Relaxed structures from a DFT study of the reaction H2* → 2 H* on Mo(110) precovered with 8.0 O per nm²

They can include metastable forms and reference structures, such as a clean host or a free molecule. Learned potentials proposed many of the starting structures, and made any amorphous part.

A slab (Mo64O9), relaxed in rev-vdW-DF2 with the first 32 atoms held:
73
Lattice="10.9074 0 0 -3.6358 10.2836 0 0 0 22.5" pbc="T T F"
Mo 0 0 6
Mo 2.727 0 6
Mo 5.454 0 6
Mo 8.181 0 6
Mo -0.909 2.571 6
Mo 1.818 2.571 6
Mo 4.545 2.571 6
Mo 7.272 2.571 6
Mo -1.818 5.142 6
Mo 0.909 5.142 6
Mo 3.636 5.142 6
Mo 6.363 5.142 6
Mo -2.727 7.713 6
Mo 0 7.713 6
Mo 2.727 7.713 6
Mo 5.454 7.713 6
Mo 0.909 1.285 8.226
Mo 3.636 1.285 8.226
Mo 6.363 1.285 8.226
Mo 9.089 1.285 8.226
Mo 0 3.856 8.226
Mo 2.727 3.856 8.226
Mo 5.454 3.856 8.226
Mo 8.181 3.856 8.226
Mo -0.909 6.427 8.226
Mo 1.818 6.427 8.226
Mo 4.545 6.427 8.226
Mo 7.272 6.427 8.226
Mo -1.818 8.998 8.226
Mo 0.909 8.998 8.226
Mo 3.636 8.998 8.226
Mo 6.363 8.998 8.226
Mo 5.436 0.017 10.428
Mo -0.904 2.581 10.434
Mo 0.887 5.144 10.441
Mo 9.069 5.154 10.399
Mo -2.724 7.703 10.428
Mo -3.624 10.28 10.439
Mo 8.178 0.015 10.488
Mo 1.83 2.566 10.516
Mo 4.548 2.592 10.495
Mo 7.271 2.588 10.494
Mo 3.638 5.137 10.465
Mo 6.38 5.144 10.481
Mo -0.02 7.707 10.476
Mo 2.705 7.717 10.499
Mo 5.45 7.723 10.513
Mo -0.913 10.274 10.492
Mo -0.1 3.937 12.569
Mo -0.915 6.449 12.646
Mo 9.141 1.183 12.677
Mo 0.823 1.35 12.701
Mo 3.721 1.262 12.7
Mo 6.332 1.271 12.667
Mo 8.209 3.78 12.671
Mo 2.608 3.938 12.709
Mo 1.851 6.439 12.693
Mo 4.522 6.409 12.676
Mo 7.344 6.363 12.674
Mo 6.433 8.9 12.701
Mo -1.915 9.085 12.684
Mo 0.931 9.076 12.674
Mo 3.499 9.115 12.702
Mo 5.344 3.973 12.839
O 2.216 0.351 13.845
O 7.71 2.137 13.82
O 1.169 3.009 13.832
O 5.965 7.281 13.837
O 0.35 7.542 13.808
O 5.051 9.856 13.847
O 3.99 2.945 13.876
O 6.866 4.742 13.868
O 3.217 7.405 13.852
